Relaxed point defects in Al4GeO8 (C2/m)

Each is one defect in a periodic cell, named by the atoms that it adds and removes. Nearby atoms may have rearranged, and its site needn't be the most stable one. Unless it was free, the lattice is the bulk crystal's, which may come from another functional.

One interstitial Au atom (Al32AuGe8O64, charge +3), loosely relaxed in r2SCAN:
105
Lattice="5.1891 -5.822 -7.5284 -5.1891 -5.822 7.5284 -6.5399 -5.822 -7.5229" pbc="T T T"
Al -0.223 -10.193 -12.337
O -2.057 -10.193 -11.601
O -0.048 -8.719 -11.045
Al -1.879 -8.719 -10.31
Al -1.808 -11.63 -10.242
O -3.645 -11.649 -9.893
O -3.668 -8.733 -9.867
Al 1.163 -8.822 -9.844
Al -4.604 -13.092 -9.691
Al -4.588 -10.199 -9.718
O -1.413 -10.143 -9.193
O -1.486 -7.283 -9.206
O 0.495 -8.705 -8.151
O -5.377 -15.988 -8.132
O -5.389 -13.103 -8.119
O -5.334 -10.217 -8.117
O -5.396 -7.263 -8.097
Ge -6.507 -11.663 -7.539
Ge -0.754 -10.244 -7.488
Ge -6.377 -8.792 -7.541
Au 2.253 -7.999 -7.533
Ge -0.839 -7.211 -7.511
O -1.823 -8.737 -6.951
O -1.842 -11.656 -6.917
O -1.882 -5.785 -6.932
O -5.756 -14.555 -5.886
O -5.74 -11.632 -5.86
O 0.11 -10.16 -5.873
O 0.079 -7.283 -5.893
O -5.808 -5.858 -5.857
O -5.733 -8.718 -5.844
O 2.343 -8.659 -5.498
Al -2.638 -8.732 -5.368
Al 3.263 -4.336 -5.409
Al -2.625 -11.652 -5.334
Al -2.63 -5.803 -5.332
O -3.552 -10.192 -5.171
O -3.552 -7.267 -5.183
Al 3.349 -7.176 -5.211
O 2.316 -5.8 -5.212
O -3.575 -4.353 -5.158
O -3.552 -13.107 -5.08
Al -5.411 -13.094 -4.809
Al -5.363 -10.187 -4.76
Al 0.369 -8.72 -4.755
Al 0.468 -5.81 -4.785
Al -5.341 -7.282 -4.739
O -7.256 -13.081 -4.084
O -7.229 -10.16 -4.076
O -1.403 -8.734 -4.063
O -1.37 -5.826 -4.06
O -1.385 -11.655 -4.028
O -7.17 -7.283 -4.003
O 0.705 -10.168 -3.499
O 0.719 -7.29 -3.51
O 0.692 -4.352 -3.467
O -5.179 -11.662 -3.444
O -5.152 -8.741 -3.437
O -5.162 -5.807 -3.448
Al -7.046 -11.635 -2.76
Al -1.19 -10.196 -2.735
Al -6.998 -8.729 -2.71
Al -1.183 -7.269 -2.736
Al -1.146 -4.367 -2.742
O -8.858 -11.632 -2.351
O -8.858 -8.716 -2.441
O -3.005 -10.215 -2.295
O -2.993 -7.282 -2.307
O -2.995 -4.379 -2.315
Al -9.771 -13.091 -2.152
Al -9.783 -10.171 -2.187
Al -4.01 -11.615 -2.111
Al -3.926 -8.739 -2.118
Al -3.942 -5.843 -2.118
O -3.022 -13.163 -2.031
O -0.788 -11.664 -1.654
O -6.67 -10.191 -1.66
O -0.779 -8.736 -1.69
O -0.756 -5.818 -1.68
O -6.653 -7.267 -1.636
O -0.756 -2.895 -1.634
O -4.748 -8.737 -0.558
O -4.76 -5.809 -0.552
O -4.798 -11.648 -0.545
Ge -11.655 -11.576 -0.034
Ge -5.9 -10.158 0.017
Ge 0 -8.711 -0.023
Ge -5.869 -7.289 0.024
O -1.071 -4.351 0.547
O -1.109 -10.19 0.553
O -7.018 -8.718 0.599
O -1.119 -7.263 0.559
O -1.173 -1.476 0.625
O -5.112 -10.182 1.681
O -5.088 -7.265 1.689
Al -1.942 -7.26 2.119
Al -1.858 -4.386 2.113
Al -7.805 -8.731 2.17
O -2.874 -8.718 2.308
O -2.863 -5.784 2.296
Al -4.684 -8.731 2.737
Al -4.679 -5.806 2.736
O -6.588 -8.711 3.511
O -4.466 -7.267 4.066
Al -6.239 -7.281 4.756

One interstitial Au atom (Al32AuGe8O64, charge -1), loosely relaxed in r2SCAN:
105
Lattice="5.1891 -5.822 -7.5284 -5.1891 -5.822 7.5284 -6.5399 -5.822 -7.5229" pbc="T T T"
Al -0.175 -10.171 -12.246
O -2.039 -10.212 -11.608
O -0.011 -8.731 -10.935
Al -1.865 -11.658 -10.266
Al -1.852 -8.747 -10.259
O -3.705 -11.672 -9.912
O -3.699 -8.745 -9.933
Al -4.651 -13.101 -9.69
Al -4.606 -10.205 -9.71
Al 1.302 -8.64 -9.612
O -1.63 -10.228 -9.178
O -1.604 -7.279 -9.177
O 0.209 -8.823 -8.175
O -5.343 -15.983 -8.102
O -5.398 -13.1 -8.094
O -5.343 -10.219 -8.102
O -5.297 -7.279 -8.099
Au 2.355 -7.279 -7.853
Ge -6.513 -14.555 -7.508
Ge -6.514 -11.647 -7.508
Ge -0.795 -10.208 -7.522
Ge -6.397 -8.75 -7.504
Ge -0.773 -7.28 -7.532
Ge -6.397 -5.809 -7.504
O -1.84 -11.66 -6.909
O -1.909 -8.738 -6.902
O -1.908 -5.822 -6.903
O 0.097 -10.176 -5.878
O 0.051 -7.279 -5.864
O -5.763 -14.561 -5.828
O -5.763 -11.642 -5.828
O -5.613 -8.767 -5.834
O -5.613 -5.792 -5.834
Al 3.281 -4.378 -5.393
O -3.601 -13.102 -5.339
Al -2.615 -11.672 -5.319
Al -2.639 -8.746 -5.316
Al 3.262 -7.28 -5.333
Al -2.639 -5.814 -5.316
O 2.324 -8.741 -5.167
O 2.324 -5.818 -5.167
O -3.538 -10.221 -5.095
O -3.538 -7.28 -5.071
O -3.537 -4.339 -5.095
Al 0.465 -8.737 -4.794
Al 0.466 -5.822 -4.793
Al -5.378 -13.101 -4.747
Al -5.365 -10.21 -4.717
Al -5.361 -7.28 -4.743
O -7.245 -13.101 -4.071
O -1.304 -11.617 -4.092
O -7.229 -10.169 -4.08
O -7.207 -7.28 -4.055
O -1.383 -8.738 -4.035
O -1.383 -5.821 -4.035
O 0.702 -10.169 -3.481
O 0.667 -7.28 -3.475
O 0.702 -4.389 -3.481
O -5.201 -11.65 -3.406
O -5.18 -8.744 -3.404
O -5.18 -5.815 -3.404
O -2.979 -13.101 -2.911
Al -7.042 -11.634 -2.731
Al -1.148 -10.2 -2.74
Al -7.054 -8.724 -2.737
Al -1.176 -7.279 -2.732
Al -1.148 -4.358 -2.739
O -8.889 -11.635 -2.404
O -8.894 -8.709 -2.384
O -2.978 -10.223 -2.289
O -2.999 -7.28 -2.269
O -2.978 -4.336 -2.289
Al -9.791 -13.102 -2.193
Al -9.795 -10.176 -2.181
Al -3.888 -11.741 -2.084
Al -3.93 -8.763 -2.11
Al -3.93 -5.796 -2.111
O -0.662 -11.659 -1.68
O -0.765 -8.741 -1.655
O -0.766 -5.818 -1.655
O -0.662 -2.899 -1.679
O -6.819 -10.153 -1.649
O -6.722 -7.279 -1.645
O -4.98 -11.557 -0.646
O -4.801 -8.737 -0.585
O -4.802 -5.821 -0.585
Ge -5.984 -10.171 0.007
Ge -5.893 -7.279 0
O -1.067 -10.228 0.581
O -7.03 -8.72 0.619
O -1.116 -7.28 0.578
O -1.067 -4.33 0.581
O -0.846 -1.458 0.769
O -5.093 -10.205 1.65
O -5.064 -7.279 1.647
Al -1.924 -7.279 2.145
Al -1.908 -4.359 2.135
Al -7.804 -8.709 2.209
O -2.858 -8.747 2.282
O -2.859 -5.812 2.282
Al -4.693 -8.751 2.71
Al -4.693 -5.808 2.711
O -6.494 -8.764 3.436
O -4.463 -7.28 4.016
Al -6.302 -7.279 4.729

One interstitial Au atom (Al32AuGe8O64, atomic moments summing to 0.8 μB), loosely relaxed in r2SCAN:
105
Lattice="5.1891 -5.822 -7.5284 -5.1891 -5.822 7.5284 -6.5399 -5.822 -7.5229" pbc="T T T"
Al -0.178 -10.181 -12.276
O -2.036 -10.207 -11.607
O -0.014 -8.733 -10.968
Al -1.847 -11.653 -10.263
Al -1.859 -8.745 -10.281
O -3.684 -11.665 -9.89
O -3.69 -8.746 -9.918
Al -4.632 -13.102 -9.682
Al -4.604 -10.204 -9.705
Al 1.252 -8.712 -9.682
O -1.561 -10.207 -9.187
O -1.575 -7.28 -9.194
O 0.286 -8.774 -8.173
O -5.366 -15.994 -8.113
O -5.404 -13.101 -8.1
O -5.367 -10.208 -8.113
O -5.331 -7.279 -8.111
Au 2.286 -7.278 -7.691
Ge -6.525 -14.553 -7.517
Ge -6.525 -11.65 -7.516
Ge -0.752 -10.208 -7.526
Ge -6.424 -8.752 -7.513
Ge -0.804 -7.279 -7.529
O -1.828 -11.656 -6.927
O -1.882 -8.744 -6.923
O -1.884 -5.815 -6.923
O 0.101 -10.175 -5.875
O 0.056 -7.279 -5.869
O -5.747 -14.561 -5.849
O -5.747 -11.643 -5.848
O -5.643 -8.754 -5.844
O -5.643 -5.805 -5.845
Al 3.275 -4.373 -5.387
Al -2.608 -11.66 -5.348
Al -2.627 -8.745 -5.331
Al 3.268 -7.28 -5.297
Al -2.627 -5.815 -5.331
O -3.569 -13.102 -5.241
O -3.537 -10.213 -5.126
O 2.324 -8.744 -5.137
O -3.532 -7.28 -5.111
O 2.324 -5.815 -5.137
O -3.537 -4.347 -5.126
Al -5.383 -13.102 -4.775
Al 0.466 -8.736 -4.78
Al -5.354 -7.28 -4.752
Al 0.466 -5.822 -4.78
Al -5.368 -10.201 -4.747
O -7.243 -13.102 -4.081
O -1.336 -11.635 -4.079
O -7.225 -10.175 -4.079
O -1.378 -8.739 -4.046
O -7.197 -7.28 -4.046
O -1.378 -5.819 -4.046
O 0.69 -10.186 -3.468
O 0.677 -7.279 -3.468
O 0.69 -4.373 -3.468
O -5.204 -11.648 -3.439
O -5.17 -8.742 -3.421
O -5.17 -5.817 -3.421
Al -7.048 -11.636 -2.752
O -3.007 -13.101 -2.674
Al -1.154 -10.2 -2.737
Al -7.036 -8.729 -2.736
Al -1.17 -7.279 -2.734
Al -1.154 -4.359 -2.737
O -8.879 -11.635 -2.39
O -8.873 -8.717 -2.362
O -2.986 -10.206 -2.305
O -2.993 -7.28 -2.29
O -2.986 -4.353 -2.305
Al -9.784 -13.102 -2.184
Al -3.937 -11.668 -2.154
Al -9.794 -10.177 -2.177
Al -3.93 -8.745 -2.123
Al -3.93 -5.814 -2.123
O -0.737 -11.668 -1.659
O -6.75 -10.174 -1.659
O -0.778 -8.742 -1.659
O -0.778 -5.817 -1.659
O -0.738 -2.89 -1.658
O -6.688 -7.28 -1.649
O -4.902 -11.606 -0.645
O -4.774 -8.74 -0.579
O -4.773 -5.817 -0.579
Ge -11.613 -11.629 0.015
Ge -5.94 -10.174 0.002
Ge -5.877 -7.278 0.001
O -1.079 -10.219 0.586
O -7.015 -8.725 0.601
O -1.121 -7.28 0.576
O -1.079 -4.34 0.586
O -0.9 -1.458 0.743
O -5.087 -10.205 1.653
O -5.071 -7.28 1.658
Al -1.934 -7.28 2.139
Al -1.914 -4.364 2.142
Al -7.796 -8.722 2.18
O -2.867 -8.745 2.299
O -2.867 -5.815 2.298
Al -4.696 -8.747 2.724
Al -4.696 -5.812 2.723
O -6.526 -8.745 3.45
O -4.478 -7.279 4.04
Al -6.306 -7.279 4.737

One interstitial Au atom (Al80AuGe20O160, charge +1), relaxed in r2SCAN:
261
Lattice="0 -14.5549 0 -1.3508 0 -15.0514 11.0536 -7.2774 -7.5312" pbc="T T T"
Al 7.753 -17.469 -20.451
Al 7.758 -20.381 -20.445
Al 7.77 -14.557 -20.441
Al 7.786 -11.646 -20.43
Al 7.784 -8.732 -20.432
O 6.821 -18.927 -20.255
O 6.826 -16.009 -20.252
O 6.827 -7.286 -20.251
O 6.843 -13.099 -20.239
O 6.85 -10.188 -20.237
O 8.991 -20.383 -19.136
O 8.987 -17.464 -19.146
O 9.002 -14.55 -19.134
O 9.016 -11.642 -19.124
O 9.014 -8.729 -19.124
O 5.201 -17.468 -18.513
O 5.215 -14.56 -18.503
O 5.23 -11.646 -18.49
O 5.225 -8.727 -18.5
O 5.202 -5.825 -18.512
Al 9.177 -18.919 -17.836
Al 3.347 -17.467 -17.795
Al 9.192 -16.003 -17.83
Al 3.358 -14.559 -17.786
Al 9.214 -13.096 -17.81
Al 3.373 -11.649 -17.755
Al 9.222 -10.185 -17.805
Al 3.368 -8.728 -17.764
Al 9.214 -7.274 -17.814
Al 3.347 -5.821 -17.794
O 7.367 -18.922 -17.4
O 7.374 -16.011 -17.397
O 7.39 -13.101 -17.384
O 7.396 -10.183 -17.382
O 7.39 -7.269 -17.385
Al 6.431 -17.464 -17.206
Al 6.446 -14.553 -17.196
Al 6.464 -11.641 -17.186
Al 6.459 -8.728 -17.191
Al 6.433 -5.823 -17.205
O 9.594 -20.359 -16.736
O 9.548 -17.467 -16.746
O 3.721 -16.013 -16.714
O 9.579 -14.556 -16.734
O 3.733 -13.108 -16.703
O 9.591 -11.642 -16.727
O 3.738 -10.185 -16.693
O 9.593 -8.724 -16.727
O 3.724 -7.272 -16.709
O 3.719 -4.367 -16.718
O 5.642 -17.467 -15.631
O 5.65 -14.56 -15.625
O -0.24 -13.102 -15.645
O 5.659 -11.645 -15.62
O -0.243 -10.187 -15.639
O 5.655 -8.726 -15.624
O -0.232 -7.279 -15.645
O 5.644 -5.819 -15.63
O -0.226 -4.367 -15.639
O -0.227 -1.454 -15.642
Ge 10.345 -20.406 -15.056
Ge 10.281 -17.425 -15.067
Ge 10.372 -14.535 -15.069
Ge 4.516 -16.012 -15.046
Ge 4.53 -13.103 -15.041
Ge 4.534 -10.186 -15.037
Ge 4.522 -7.273 -15.042
Ge 4.512 -4.365 -15.048
O 9.246 -18.926 -14.485
O 9.216 -15.99 -14.474
O 3.395 -14.553 -14.46
O 9.25 -13.095 -14.478
O 3.406 -11.646 -14.466
O 9.254 -10.184 -14.477
O 3.403 -8.73 -14.46
O 9.245 -7.278 -14.47
O 3.39 -5.823 -14.463
O 3.388 -2.91 -14.466
O 5.311 -16.011 -13.378
O -0.561 -14.561 -13.396
O 5.318 -13.101 -13.375
O -0.575 -11.647 -13.412
O 5.321 -10.188 -13.372
O -0.57 -8.724 -13.402
O 5.319 -7.273 -13.378
O -0.558 -5.819 -13.391
O 5.307 -4.366 -13.38
O -0.556 -2.91 -13.388
Al 8.441 -18.922 -12.904
Al 8.432 -16.003 -12.892
Al 2.586 -14.551 -12.896
Al 8.451 -13.097 -12.908
Al 2.588 -11.641 -12.915
Al 8.455 -10.187 -12.907
Al 2.583 -8.735 -12.902
Al 8.442 -7.279 -12.899
Al 2.583 -5.824 -12.898
Al 2.585 -2.91 -12.899
O 1.633 -10.191 -12.751
O 7.507 -17.466 -12.717
O 1.647 -16.007 -12.711
O 7.506 -14.546 -12.708
O 1.641 -13.092 -12.715
O 7.515 -11.641 -12.712
O 7.512 -8.735 -12.711
O 1.642 -7.281 -12.712
O 7.508 -5.822 -12.714
O 1.646 -4.367 -12.713
Al -0.21 -10.183 -12.35
Al 5.671 -17.467 -12.302
Al 5.675 -14.557 -12.301
Al -0.205 -13.104 -12.341
Al 5.688 -11.647 -12.306
Al 5.683 -8.727 -12.305
Al -0.195 -7.273 -12.319
Al 5.672 -5.819 -12.301
Al -0.184 -4.366 -12.311
Al -0.184 -1.456 -12.312
O 9.684 -18.923 -11.61
O 3.817 -17.464 -11.589
O 9.686 -16.014 -11.61
O 3.821 -14.551 -11.587
O 9.688 -13.101 -11.607
O 3.824 -11.647 -11.594
O 9.69 -10.186 -11.604
O 3.829 -8.73 -11.597
O 9.691 -7.27 -11.613
O 3.817 -5.827 -11.589
O 5.879 -16.009 -10.979
O 0.013 -14.543 -10.993
O 5.882 -13.096 -10.975
O -0.036 -11.644 -11.047
O 5.883 -10.187 -10.975
O -0.013 -8.736 -11.01
O 5.877 -7.285 -10.972
O 0.016 -5.825 -10.989
O 5.877 -4.369 -10.981
O 0.021 -2.907 -10.986
Al 9.884 -20.383 -10.28
Al 9.879 -17.463 -10.279
Al 4.023 -16.009 -10.267
Al 9.892 -14.552 -10.284
Al 4.033 -13.101 -10.272
Al 9.897 -11.643 -10.283
Al 4.039 -10.189 -10.307
Al 9.895 -8.736 -10.284
Al 4.017 -7.283 -10.269
Al 4.021 -4.368 -10.271
O 2.155 -10.174 -10.044
O 8.052 -17.469 -9.873
O 2.191 -16.005 -9.859
O 8.062 -14.564 -9.877
O 2.184 -13.095 -9.892
O 8.061 -11.644 -9.868
O 8.06 -8.733 -9.871
O 2.183 -7.283 -9.864
O 8.055 -5.82 -9.874
O 2.193 -4.367 -9.863
Al 1.225 -11.649 -9.842
Al 7.113 -18.922 -9.679
Al 7.116 -16.013 -9.678
Al 1.244 -14.555 -9.687
Al 7.135 -13.107 -9.693
Al 7.127 -10.188 -9.681
Al 1.219 -8.724 -9.72
Al 7.125 -7.276 -9.686
Al 1.25 -5.82 -9.685
Al 1.255 -2.91 -9.682
O 10.247 -18.922 -9.213
O 4.392 -17.466 -9.19
O 10.249 -16.008 -9.21
O 4.391 -14.547 -9.18
O 10.257 -13.098 -9.207
O 4.413 -11.634 -9.174
O 10.26 -10.189 -9.205
O 4.36 -8.76 -9.166
O 10.248 -7.282 -9.207
O 4.388 -5.83 -9.188
O 0.425 -11.611 -8.21
O 6.317 -16.015 -8.107
O 0.448 -14.542 -8.113
O 6.351 -13.12 -8.111
O 6.322 -10.184 -8.1
O 0.415 -8.741 -8.14
O 6.322 -7.277 -8.115
O 0.452 -5.82 -8.113
O 6.313 -4.371 -8.108
O 0.457 -2.909 -8.11
Ge 11.033 -18.924 -7.548
Ge 5.186 -17.471 -7.524
Ge 11.038 -16.007 -7.544
Ge 5.195 -14.574 -7.516
Ge 11.052 -13.098 -7.539
Ge 5.286 -11.685 -7.518
Au 2.257 -10.915 -7.527
Ge 5.222 -8.704 -7.529
Ge 11.046 -7.282 -7.543
Ge 5.182 -5.814 -7.524
Ge -0.672 -4.362 -7.53
Ge -0.669 -1.463 -7.53
O 9.913 -20.384 -6.961
O 9.909 -17.465 -6.965
O 9.917 -14.55 -6.96
O 9.925 -11.643 -6.954
O 9.924 -8.736 -6.955
O 4.061 -16.012 -6.94
O 4.099 -13.091 -6.914
O 4.066 -7.29 -6.941
O 4.056 -4.369 -6.944
O 4.089 -10.221 -6.844
O 5.976 -17.468 -5.858
O 5.988 -14.554 -5.851
O 0.154 -13.072 -5.888
O 0.101 -10.198 -5.879
O 0.123 -7.286 -5.874
O 5.974 -5.831 -5.858
O 0.122 -4.366 -5.864
O 0.126 -1.447 -5.866
O 6.019 -11.643 -5.84
O 5.973 -8.751 -5.849
Al 3.263 -16.013 -5.369
Al 3.27 -7.278 -5.367
Al 3.258 -4.367 -5.372
Al 3.295 -13.108 -5.334
O 2.331 -14.549 -5.19
Al 3.289 -10.183 -5.212
O 2.329 -8.737 -5.162
O 2.323 -5.827 -5.195
O 2.321 -2.911 -5.191
O 2.359 -11.659 -5.01
Al 6.353 -16.014 -4.775
Al 0.497 -14.549 -4.785
Al 6.375 -13.106 -4.755
Al 0.481 -8.732 -4.782
Al 6.354 -7.281 -4.771
Al 0.491 -5.823 -4.787
Al 6.346 -4.37 -4.78
Al 0.492 -2.909 -4.783
Al 0.475 -11.644 -4.747
Al 6.39 -10.191 -4.749
O 4.497 -16.008 -4.065
O 4.501 -7.289 -4.061
O 4.492 -4.37 -4.068
O 4.527 -13.097 -4.044
O 4.55 -10.189 -4.007
O 0.684 -13.102 -3.457
O 0.69 -10.186 -3.46
O 0.693 -7.282 -3.467
O 0.696 -4.368 -3.465
O 0.697 -1.451 -3.465
O 2.872 -14.551 -2.342
O 2.881 -11.641 -2.303
O 2.873 -8.74 -2.339
O 2.866 -5.826 -2.343
O 2.867 -2.911 -2.341
Al 1.93 -13.097 -2.151
Al 1.928 -7.282 -2.158
Al 1.929 -4.367 -2.155
Al 1.931 -1.453 -2.156
Al 1.926 -10.191 -2.139
Ge 0.001 -2.912 -0.006

One interstitial Au atom (Al80AuGe20O160, charge +2, atomic moments summing to 0.9 μB), relaxed in r2SCAN:
261
Lattice="0 -14.5549 0 -1.3508 0 -15.0514 11.0536 -7.2774 -7.5312" pbc="T T T"
Al 7.754 -20.382 -20.455
Al 7.747 -17.466 -20.462
Al 7.774 -14.556 -20.444
Al 7.793 -11.647 -20.432
Al 7.789 -8.731 -20.437
O 6.82 -18.926 -20.26
O 6.824 -16.004 -20.256
O 6.824 -7.289 -20.258
O 6.844 -13.097 -20.243
O 6.855 -10.188 -20.24
O 8.983 -17.462 -19.153
O 8.988 -20.382 -19.142
O 9.008 -14.557 -19.135
O 9.017 -11.645 -19.122
O 9.015 -8.728 -19.126
O 5.199 -17.465 -18.515
O 5.209 -14.552 -18.502
O 5.234 -11.648 -18.484
O 5.229 -8.727 -18.494
O 5.202 -5.827 -18.511
Al 9.16 -18.919 -17.849
Al 3.347 -17.466 -17.795
Al 9.186 -16.005 -17.836
Al 3.354 -14.56 -17.784
Al 9.217 -13.099 -17.809
Al 9.222 -10.187 -17.806
Al 3.373 -8.724 -17.751
Al 9.213 -7.275 -17.819
Al 3.348 -5.818 -17.792
Al 3.38 -11.649 -17.749
O 7.362 -18.922 -17.396
O 7.373 -16.013 -17.394
O 7.393 -13.105 -17.38
O 7.397 -10.184 -17.377
O 7.393 -7.266 -17.379
Al 6.424 -17.463 -17.205
Al 6.443 -14.553 -17.193
Al 6.47 -11.644 -17.175
Al 6.463 -8.727 -17.181
Al 6.428 -5.824 -17.2
O 9.556 -17.474 -16.752
O 9.609 -20.348 -16.743
O 3.72 -16.012 -16.714
O 9.589 -14.566 -16.735
O 3.718 -13.105 -16.699
O 9.591 -11.645 -16.727
O 3.725 -10.187 -16.683
O 9.593 -8.723 -16.729
O 3.721 -7.27 -16.704
O 3.722 -4.366 -16.718
O -0.231 -13.097 -15.655
O 5.641 -17.466 -15.627
O 5.643 -14.556 -15.622
O 5.651 -11.646 -15.614
O -0.233 -10.189 -15.647
O 5.648 -8.728 -15.617
O -0.226 -7.28 -15.647
O 5.642 -5.822 -15.623
O -0.222 -4.367 -15.64
O -0.224 -1.454 -15.644
Ge 10.327 -20.424 -15.053
Ge 10.252 -17.417 -15.068
Ge 10.366 -14.53 -15.064
Ge 4.511 -16.013 -15.045
Ge 4.521 -13.104 -15.037
Ge 4.529 -10.187 -15.029
Ge 4.516 -7.273 -15.037
Ge 4.509 -4.365 -15.047
O 9.244 -18.926 -14.486
O 9.205 -15.989 -14.47
O 3.389 -14.552 -14.459
O 9.245 -13.096 -14.478
O 3.397 -11.643 -14.458
O 9.25 -10.186 -14.478
O 3.394 -8.736 -14.45
O 9.233 -7.283 -14.472
O 3.387 -5.824 -14.461
O 3.385 -2.911 -14.465
O 5.304 -16.009 -13.376
O -0.558 -14.562 -13.402
O 5.302 -13.097 -13.364
O -0.562 -11.645 -13.422
O 5.308 -10.19 -13.356
O -0.555 -8.727 -13.406
O 5.303 -7.281 -13.366
O -0.557 -5.821 -13.391
O 5.302 -4.368 -13.378
O -0.558 -2.911 -13.388
Al 8.421 -18.924 -12.909
Al 8.42 -16.001 -12.887
Al 2.583 -14.552 -12.894
Al 8.451 -13.096 -12.905
Al 2.593 -11.645 -12.901
Al 8.456 -10.189 -12.905
Al 2.584 -8.736 -12.889
Al 8.437 -7.283 -12.896
Al 2.581 -5.824 -12.896
Al 2.582 -2.911 -12.898
O 7.498 -17.465 -12.721
O 1.645 -16.007 -12.707
O 7.499 -14.541 -12.702
O 1.642 -13.092 -12.699
O 7.514 -11.641 -12.707
O 1.646 -10.196 -12.673
O 7.509 -8.74 -12.704
O 1.645 -7.283 -12.702
O 7.499 -5.828 -12.717
O 1.645 -4.367 -12.709
Al -0.21 -13.108 -12.354
Al -0.217 -10.183 -12.357
Al 5.662 -17.467 -12.302
Al 5.669 -14.557 -12.298
Al 5.692 -11.649 -12.299
Al 5.684 -8.729 -12.297
Al -0.191 -7.273 -12.322
Al 5.664 -5.821 -12.298
Al -0.184 -4.366 -12.311
Al -0.185 -1.459 -12.314
O 9.68 -18.918 -11.626
O 3.815 -17.465 -11.587
O 9.692 -16.023 -11.621
O 3.816 -14.547 -11.58
O 9.691 -13.103 -11.607
O 3.809 -11.637 -11.56
O 9.693 -10.184 -11.604
O 3.809 -8.75 -11.564
O 9.696 -7.262 -11.618
O 3.812 -5.832 -11.582
O -0.049 -11.64 -11.061
O 5.877 -16.007 -10.978
O 0.012 -14.539 -10.994
O 5.876 -13.087 -10.964
O 5.888 -10.191 -10.96
O -0.002 -8.753 -11.005
O 5.872 -7.293 -10.967
O 0.018 -5.831 -10.987
O 5.875 -4.371 -10.981
O 0.02 -2.908 -10.986
Al 9.884 -20.381 -10.288
Al 9.876 -17.461 -10.286
Al 4.022 -16.012 -10.266
Al 9.899 -14.552 -10.287
Al 4.031 -13.106 -10.265
Al 9.906 -11.643 -10.283
Al 4.074 -10.19 -10.29
Al 9.904 -8.734 -10.288
Al 4.015 -7.281 -10.26
Al 4.021 -4.369 -10.268
O 8.054 -17.468 -9.878
O 2.192 -16.012 -9.855
O 8.069 -14.569 -9.883
O 2.18 -13.104 -9.87
Al 1.183 -11.693 -9.861
O 8.07 -11.644 -9.865
O 8.069 -8.726 -9.869
O 8.058 -5.815 -9.881
O 2.194 -4.371 -9.859
O 2.16 -10.213 -9.817
O 2.18 -7.292 -9.849
Al 7.111 -18.92 -9.681
Al 7.117 -16.014 -9.68
Al 1.239 -14.57 -9.684
Al 7.148 -13.109 -9.698
Al 7.147 -10.186 -9.676
Al 1.198 -8.714 -9.699
Al 7.13 -7.272 -9.689
Al 1.25 -5.821 -9.682
Al 1.255 -2.917 -9.682
O 10.26 -18.92 -9.229
O 4.396 -17.467 -9.189
O 10.266 -16.013 -9.222
O 4.392 -14.548 -9.179
O 10.264 -13.101 -9.209
O 10.266 -10.186 -9.208
O 4.365 -8.76 -9.153
O 10.265 -7.274 -9.219
O 4.391 -5.831 -9.184
O 4.389 -11.631 -9.143
O 0.449 -11.618 -8.205
O 6.318 -18.924 -8.108
O 6.323 -16.014 -8.107
O 0.44 -14.545 -8.112
O 6.363 -13.12 -8.115
O 6.324 -10.183 -8.099
O 0.413 -8.751 -8.12
O 6.335 -7.272 -8.113
O 0.45 -5.825 -8.111
O 0.455 -2.911 -8.11
Ge 11.039 -18.923 -7.556
Ge 5.188 -17.47 -7.524
Ge 11.047 -16.006 -7.549
Ge 5.201 -14.579 -7.522
Ge 5.316 -11.692 -7.518
Au 2.257 -10.916 -7.527
Ge 5.241 -8.686 -7.532
Ge 5.187 -5.806 -7.522
Ge -0.674 -4.363 -7.53
Ge -0.673 -1.471 -7.532
O 9.92 -20.382 -6.968
O 9.917 -17.464 -6.971
O 9.924 -14.554 -6.963
O 9.927 -11.644 -6.958
O 9.925 -8.733 -6.962
O 4.064 -16.008 -6.943
O 4.101 -13.082 -6.934
O 4.074 -7.287 -6.943
O 4.059 -4.366 -6.944
O 4.065 -10.215 -6.849
O 5.977 -17.465 -5.858
O 0.149 -13.073 -5.901
O 0.125 -10.201 -5.911
O 0.122 -7.284 -5.876
O 5.975 -5.832 -5.856
O 0.118 -4.366 -5.865
O 0.123 -1.447 -5.87
O 5.979 -14.544 -5.85
O 6.012 -11.635 -5.833
O 5.959 -8.762 -5.843
Al 3.264 -16.011 -5.372
Al 3.316 -13.119 -5.355
Al 3.275 -7.262 -5.37
Al 3.259 -4.361 -5.373
O 2.334 -14.541 -5.205
O 2.354 -11.62 -5.237
Al 3.331 -10.139 -5.193
O 2.334 -8.729 -5.184
O 2.322 -5.82 -5.199
O 2.32 -2.906 -5.195
Al 6.351 -16.01 -4.776
Al 0.499 -14.551 -4.794
Al 0.44 -11.642 -4.764
Al 0.482 -8.726 -4.789
Al 6.354 -7.279 -4.766
Al 0.492 -5.82 -4.788
Al 6.345 -4.368 -4.78
Al 0.493 -2.909 -4.786
Al 6.381 -13.104 -4.75
Al 6.408 -10.19 -4.736
O 4.496 -16.001 -4.067
O 4.502 -7.293 -4.06
O 4.494 -4.369 -4.069
O 4.516 -13.079 -4.049
O 4.563 -10.192 -3.993
O 0.705 -13.083 -3.49
O 0.705 -10.195 -3.494
O 0.698 -7.285 -3.474
O 0.699 -4.367 -3.467
O 0.702 -1.445 -3.472
O 2.869 -14.549 -2.352
O 2.868 -11.637 -2.381
O 2.872 -8.741 -2.355
O 2.869 -5.825 -2.347
O 2.869 -2.91 -2.345
Al 1.93 -13.097 -2.165
Al 1.921 -10.187 -2.153
Al 1.931 -7.28 -2.161
Al 1.932 -4.367 -2.156
Al 1.933 -1.454 -2.158
Ge 0.003 -5.82 -0.009
Ge 0.005 -2.912 -0.007
Ge -0.002 -0.005 -0.018
